Relaxed structures: Pm-3m PbTiO3(110) on I-42d CuInSe2(110)

2 cells of PbTiO3(110) on 1 of CuInSe2(110), with [1-1-1] along [1-11]; the film is strained by +4.5% and +4.1% in the plane and −1.8% along its normal. The learned potential PET-MAD placed the film on the substrate, for up to three pairs of terminations. DFT then relaxed up to 6 Å on each side of the interface, with the rest of the substrate held and the rest of the film rigid, and the same atoms of each slab alone.

The interface (11 Cu, 11 In, 42 O, 14 Pb, 22 Se and 14 Ti atoms), relaxed in r2SCAN+rVV10:
114
Lattice="7.1032 0 0 -2.3901 6.689 0 0 0 53.76" pbc="T T F"
Se 2.552 0.927 6.504
Se 4.715 4.078 6.67
Cu 2.667 3.074 7.392
In -1.908 6.515 7.375
Cu 3.309 0.126 8.613
Se 1.193 4.343 8.716
In 5.916 3.265 8.817
Se 5.732 0.689 8.948
Se 2.285 0.762 10.716
In 2.359 3.377 10.84
Cu 4.705 6.684 10.823
Se 4.801 4.273 10.974
Se 5.988 0.937 12.764
In 3.552 0 12.888
Cu -1.195 3.345 12.888
Se 1.099 4.08 13.011
Se 4.65 4.08 14.81
In 0 0 14.934
Cu 2.357 3.345 14.934
Se 2.436 0.937 15.057
Se 1.241 4.282 16.856
Cu 3.552 0 16.979
In -1.195 3.345 16.979
Se 5.845 0.735 17.103
Se 2.294 0.735 18.901
Cu 0 0 19.025
In 2.357 3.345 19.025
Se 4.793 4.282 19.148
Se 5.988 0.937 20.947
In 3.552 0 21.071
Cu -1.195 3.345 21.071
Se 1.099 4.08 21.194
Se 4.647 4.068 22.979
Cu 2.367 3.349 23.098
In 4.716 6.676 23.115
Se 2.426 0.963 23.23
Se 1.192 4.376 24.925
In -1.14 3.279 25.095
Cu 3.507 0.073 25.186
Se 5.858 0.699 25.311
Cu -1.974 6.578 26.819
Se 2.487 0.947 27.184
In 2.11 3.624 27.216
Se 4.735 4.242 27.175
O 0.303 2.988 28.292
O 2.203 5.484 28.341
Pb -0.075 5.461 29.273
O 6.979 0.205 29.491
Pb 4.508 2.09 29.5
Ti 0.975 1.995 29.593
O 2.511 3.214 29.702
Ti 3.449 5.423 29.653
O 2.378 0.77 30.747
O 4.778 4.268 30.703
O -0.034 2.595 31.001
O 2.337 5.909 31.009
Ti 3.424 0.351 32.214
O 4.599 1.755 32.16
Ti -1.278 3.747 32.206
Pb -0.173 0.524 32.315
Pb 2.232 3.813 32.263
O -0.093 5.087 32.271
O 4.55 4.295 33.545
O 2.177 0.957 33.56
O -0.22 2.569 33.632
O 2.174 5.941 33.642
Ti 1.136 2.009 34.949
Ti 3.493 5.354 34.949
O 6.898 0.116 34.975
Pb 4.787 2.15 34.956
O 2.151 3.461 34.975
Pb 0.04 5.495 34.956
O 2.149 0.938 36.346
O -0.231 2.616 36.345
O 4.505 4.282 36.346
O 2.126 5.961 36.345
Ti 3.509 0.337 37.679
Pb 0.057 0.478 37.685
O 4.524 1.788 37.705
Ti -1.237 3.681 37.679
Pb 2.414 3.823 37.685
O -0.222 5.133 37.705
O 2.143 0.944 39.075
O -0.225 2.61 39.076
O 4.499 4.288 39.075
O 2.132 5.955 39.076
O 6.898 0.116 40.435
Ti 1.136 2.009 40.409
Pb 4.787 2.15 40.416
O 2.151 3.461 40.435
Ti 3.493 5.354 40.409
Pb 0.04 5.495 40.416
O 2.149 0.938 41.806
O -0.231 2.616 41.805
O 4.505 4.282 41.806
O 2.126 5.961 41.805
Pb 6.887 0.548 43.007
Pb 2.14 3.893 43.007
O 4.559 1.765 43.118
O -0.188 5.11 43.118
Ti 3.407 0.42 43.235
Ti -1.339 3.764 43.235
O -0.126 2.623 44.427
O 2.23 5.968 44.427
O 2.326 0.928 44.693
O 4.682 4.273 44.693
Ti 1.101 2.017 45.605
Ti 3.457 5.361 45.605
O 6.884 0.239 45.74
O 2.137 3.584 45.74
Pb 5.367 1.477 46.824
Pb 0.621 4.822 46.824
O 0.286 2.403 47.254
O 2.642 5.748 47.254

The strained slab of Pm-3m PbTiO3(110) alone (42 O, 14 Pb and 14 Ti atoms), relaxed in r2SCAN+rVV10:
70
Lattice="7.1032 0 0 -2.3901 6.689 0 0 0 33.6" pbc="T T F"
O 3.045 5.199 7.239
O 0.415 2.58 7.313
Pb 0.899 4.752 7.699
O 0 0.214 8.823
Ti 0.936 1.878 8.826
Pb 4.37 2.097 8.829
Ti 3.677 5.429 8.855
O 2.333 3.284 8.987
O 2.45 0.816 9.785
O 4.795 4.181 9.827
O 2.283 5.892 9.987
O -0.105 2.621 10.147
O 4.601 1.704 11.21
Ti 3.337 0.288 11.258
Ti -1.22 3.759 11.355
Pb 2.208 3.82 11.361
O -0.068 5.126 11.422
Pb 6.772 0.509 11.5
O 2.183 0.956 12.656
O 4.587 4.287 12.676
O 2.238 5.952 12.737
O -0.228 2.587 12.762
O 6.915 0.111 14.097
Ti 1.153 2.003 14.071
Pb 4.804 2.145 14.078
O 2.168 3.455 14.097
Ti 3.51 5.348 14.071
Pb 0.057 5.489 14.078
O 2.166 0.932 15.468
O -0.213 2.611 15.467
O 4.523 4.277 15.468
O 2.143 5.955 15.467
Ti 3.527 0.331 16.801
Pb 0.074 0.472 16.808
O 4.542 1.783 16.827
Ti -1.22 3.676 16.801
Pb 2.431 3.817 16.808
O -0.205 5.127 16.827
O 2.16 0.938 18.197
O -0.207 2.604 18.198
O 4.517 4.283 18.197
O 2.149 5.949 18.198
Ti 1.153 2.003 19.531
Pb 4.804 2.145 19.538
Ti 3.51 5.348 19.531
Pb 0.057 5.489 19.538
O 6.915 0.111 19.557
O 2.168 3.455 19.557
O 2.166 0.932 20.928
O -0.213 2.611 20.927
O 4.523 4.277 20.928
O 2.143 5.955 20.927
Pb 6.904 0.543 22.129
Pb 2.157 3.887 22.129
O 4.576 1.76 22.24
O -0.17 5.104 22.24
Ti 3.425 0.414 22.357
Ti -1.322 3.759 22.357
O -0.109 2.618 23.549
O 2.248 5.962 23.549
O 2.343 0.923 23.815
O 4.7 4.267 23.815
Ti 1.118 2.011 24.727
Ti 3.475 5.356 24.727
O 6.901 0.234 24.862
O 2.155 3.578 24.862
Pb 5.384 1.472 25.946
Pb 0.638 4.816 25.946
O 0.303 2.398 26.376
O 2.66 5.742 26.376
